Relaxed structures: P-3m1 Sc2C(0001) on P63/mmc AuSn(0001)

7 cells of Sc2C(0001) on 4 of AuSn(0001), with [1-540] along [11-20]; the film is strained by −1.4% and −1.4% in the plane and +0.6% along its normal. The learned potential PET-MAD placed the film on the substrate, for up to three pairs of terminations. DFT then relaxed up to 6 Å on each side of the interface, with the rest of the substrate held and the rest of the film rigid, and the same atoms of each slab alone.

The interface (20 Au, 21 C, 42 Sc and 20 Sn atoms), relaxed in r2SCAN+rVV10:
103
Lattice="8.6686 0 0 -4.3343 7.5072 0 0 0 43.2" pbc="T T F"
Sn 2.16 1.251 7.593
Sn 6.495 1.251 7.593
Sn -0.007 5.005 7.593
Sn 4.328 5.005 7.593
Au 4.328 0 8.779
Au 8.662 0 8.779
Au 2.161 3.754 8.779
Au 6.495 3.754 8.779
Sn -0.003 2.502 10.227
Sn 4.331 2.502 10.227
Sn -2.17 6.256 10.227
Sn 2.164 6.256 10.227
Au 4.332 0 11.657
Au 8.666 0 11.657
Au 2.165 3.753 11.657
Au 6.499 3.753 11.657
Sn 2.167 1.251 13.065
Sn 6.501 1.251 13.065
Sn 0 5.005 13.065
Sn 4.334 5.005 13.065
Au 0 0 14.462
Au 4.334 0 14.462
Au -2.167 3.754 14.462
Au 2.167 3.754 14.462
Sn 4.339 2.532 15.801
Sn -2.17 6.27 15.879
Sn 2.1 6.264 15.949
Sn 0.081 2.507 15.959
Au -2.011 3.848 17.224
Au 0.056 0.004 17.251
Au 4.195 0.061 17.263
Au 2.326 3.696 17.299
Sn 6.43 1.261 18.377
Sn 4.444 4.98 18.617
Sn 0.356 4.046 19.099
Sn 2.228 0.181 19.228
Au 3.333 2.64 19.793
Au 0.704 6.674 19.799
Au 6.438 3.539 19.975
Au 3.735 7.295 19.997
Sc 4.075 0.704 21.996
Sc 7.188 1.736 22.001
Sc 1.636 2.791 22.005
Sc 4.718 3.878 22.042
Sc -0.848 4.97 21.977
Sc 2.251 6.07 22.057
Sc -3.338 7.081 22.131
C -0.229 3.168 23.207
C 2.839 4.243 23.227
C 2.227 1.039 23.254
C 5.325 2.077 23.25
C -2.715 5.312 23.281
C 0.361 6.403 23.286
C 3.468 7.463 23.386
Sc 5.936 0.315 24.524
Sc 0.374 1.402 24.523
Sc 3.472 2.463 24.505
Sc 6.582 3.517 24.494
Sc 0.985 4.599 24.479
Sc 4.086 5.663 24.541
Sc -1.459 6.749 24.515
Sc 2.219 1.015 27.537
Sc 5.315 2.087 27.537
Sc -0.258 3.16 27.537
Sc 2.838 4.232 27.537
Sc -2.734 5.305 27.537
Sc 0.362 6.377 27.537
Sc 3.458 7.45 27.537
C 5.933 0.3 28.781
C 0.361 1.373 28.781
C 3.457 2.445 28.781
C 6.552 3.518 28.781
C 0.98 4.59 28.781
C 4.076 5.662 28.781
C -1.497 6.735 28.781
Sc 4.076 0.659 30.023
Sc 7.172 1.731 30.023
Sc 1.599 2.804 30.023
Sc 4.695 3.876 30.023
Sc -0.878 4.949 30.023
Sc 2.218 6.021 30.023
Sc -3.355 7.094 30.023
Sc 2.242 0.988 33.059
Sc 5.338 2.06 33.059
Sc -0.235 3.133 33.059
Sc 2.861 4.205 33.059
Sc -2.711 5.278 33.059
Sc 0.384 6.35 33.059
Sc 3.48 7.422 33.059
C 5.954 0.272 34.333
C 0.381 1.345 34.333
C 3.477 2.417 34.333
C 6.573 3.489 34.333
C 1.001 4.562 34.333
C 4.097 5.634 34.333
C -1.476 6.707 34.333
Sc 4.098 0.632 35.52
Sc 7.194 1.704 35.52
Sc 1.622 2.776 35.52
Sc 4.718 3.849 35.52
Sc -0.855 4.921 35.52
Sc 2.241 5.994 35.52
Sc -3.332 7.066 35.52

The strained slab of P-3m1 Sc2C(0001) alone (21 C and 42 Sc atoms), relaxed in r2SCAN+rVV10:
63
Lattice="8.6686 0 0 -4.3343 7.5072 0 0 0 26.88" pbc="T T F"
Sc 5.735 0.355 6.73
Sc 0.163 1.427 6.73
Sc 3.259 2.499 6.73
Sc 6.355 3.572 6.73
Sc 0.782 4.644 6.73
Sc 3.878 5.717 6.73
Sc -1.695 6.789 6.73
C 3.885 0.711 7.852
C 6.981 1.784 7.852
C 1.408 2.856 7.852
C 4.504 3.928 7.852
C -1.069 5.001 7.852
C 2.027 6.074 7.852
C -3.546 7.146 7.852
Sc 2.028 1.066 9.181
Sc 5.124 2.138 9.181
Sc -0.449 3.211 9.181
Sc 2.647 4.283 9.181
Sc -2.925 5.356 9.181
Sc 0.17 6.428 9.181
Sc 3.266 7.5 9.181
Sc 3.935 0.692 12.166
Sc 7.031 1.764 12.166
Sc 1.458 2.837 12.166
Sc 4.554 3.909 12.166
Sc -1.018 4.982 12.166
Sc 2.078 6.054 12.166
Sc -3.495 7.127 12.166
C 2.077 1.05 13.41
C 5.173 2.122 13.41
C -0.4 3.195 13.41
C 2.696 4.267 13.41
C -2.877 5.34 13.41
C 0.219 6.412 13.41
C 3.315 7.484 13.41
Sc 5.792 0.336 14.652
Sc 0.219 1.408 14.652
Sc 3.315 2.481 14.652
Sc 6.411 3.553 14.652
Sc 0.838 4.626 14.652
Sc 3.934 5.698 14.652
Sc -1.639 6.771 14.652
Sc 3.958 0.665 17.688
Sc 7.054 1.737 17.688
Sc 1.481 2.81 17.688
Sc 4.577 3.882 17.688
Sc -0.996 4.955 17.688
Sc 2.1 6.027 17.688
Sc -3.472 7.099 17.688
C 2.097 1.022 18.962
C 5.193 2.094 18.962
C -0.379 3.166 18.962
C 2.717 4.239 18.962
C -2.856 5.311 18.962
C 0.24 6.384 18.962
C 3.336 7.456 18.962
Sc 5.814 0.309 20.149
Sc 0.242 1.381 20.149
Sc 3.338 2.454 20.149
Sc 6.434 3.526 20.149
Sc 0.861 4.598 20.149
Sc 3.957 5.671 20.149
Sc -1.616 6.743 20.149

The interface (20 Au, 21 C, 42 Sc and 20 Sn atoms), relaxed in r2SCAN+rVV10:
103
Lattice="8.6686 0 0 -4.3343 7.5072 0 0 0 43.2" pbc="T T F"
Au 2.161 3.743 7.487
Au 6.495 3.743 7.487
Au -0.006 7.496 7.487
Au 4.328 7.496 7.487
Sn 2.162 1.244 8.659
Sn 6.497 1.244 8.659
Sn -0.005 4.998 8.659
Sn 4.33 4.998 8.659
Au 0.003 0.003 10.297
Au 4.337 0.003 10.297
Au -2.165 3.757 10.297
Au 2.17 3.757 10.297
Sn 0.002 2.504 11.655
Sn 4.337 2.504 11.655
Sn -2.165 6.258 11.655
Sn 2.169 6.258 11.655
Au 0 0 13.096
Au 4.334 0 13.096
Au -2.167 3.754 13.096
Au 2.167 3.754 13.096
Sn 2.167 1.251 14.492
Sn 6.501 1.251 14.492
Sn 0 5.005 14.492
Sn 4.334 5.005 14.492
Au 4.384 0.035 15.855
Au -0.024 0.172 15.936
Au 2.21 3.691 15.98
Au 6.48 3.773 15.998
Sn -2.245 6.34 16.992
Sn 2.326 6.186 17.131
Sn 4.385 2.491 17.309
Sn -0.027 2.682 17.26
Au 0.127 7.235 18.601
Sn 6.241 1.432 19.731
Sn 0.26 4.712 19.71
Sn 3.468 5.689 19.735
Sn -2.356 7.094 19.792
Au 0.246 1.801 19.932
Au 5.91 4.15 19.929
Au 2.968 2.786 20.015
Sc -0.157 6.696 22.139
Sc 7.307 0.248 22.237
Sc 4.766 2.429 22.23
Sc -0.832 3.444 22.215
Sc 2.273 4.508 22.232
Sc 1.693 1.342 22.273
Sc 5.397 5.619 22.27
C 3.565 0.969 23.434
C -1.406 5.269 23.443
C 1.68 6.342 23.42
C 6.643 2.053 23.484
C 1.06 3.114 23.493
C 4.156 4.188 23.485
C -3.888 7.411 23.497
Sc 5.408 0.608 24.678
Sc -0.175 1.692 24.729
Sc 2.926 2.75 24.724
Sc 6.025 3.832 24.712
Sc 0.437 4.915 24.679
Sc 3.528 5.972 24.711
Sc -2.006 7.041 24.695
Sc 3.549 0.992 27.736
Sc 6.645 2.064 27.736
Sc 1.073 3.136 27.736
Sc 4.169 4.209 27.736
Sc -1.404 5.281 27.736
Sc 1.692 6.354 27.736
Sc -3.881 7.426 27.736
C 5.406 0.633 28.979
C -0.166 1.706 28.979
C 2.93 2.778 28.979
C 6.026 3.851 28.979
C 0.453 4.923 28.979
C 3.549 5.996 28.979
C -2.024 7.068 28.979
Sc 7.263 0.276 30.222
Sc 1.69 1.349 30.222
Sc 4.786 2.421 30.222
Sc -0.787 3.494 30.222
Sc 2.309 4.566 30.222
Sc 5.405 5.639 30.222
Sc -0.167 6.711 30.222
Sc 3.585 0.998 33.257
Sc 6.68 2.07 33.257
Sc 1.108 3.143 33.257
Sc 4.204 4.215 33.257
Sc -1.369 5.288 33.257
Sc 1.727 6.36 33.257
Sc -3.846 7.433 33.257
C 5.441 0.637 34.531
C -0.132 1.71 34.531
C 2.964 2.782 34.531
C 6.06 3.855 34.531
C 0.488 4.927 34.531
C 3.584 6 34.531
C -1.989 7.072 34.531
Sc 7.298 0.282 35.719
Sc 1.725 1.355 35.719
Sc 4.821 2.427 35.719
Sc -0.752 3.5 35.719
Sc 2.344 4.572 35.719
Sc -3.228 5.645 35.719
Sc -0.132 6.717 35.719
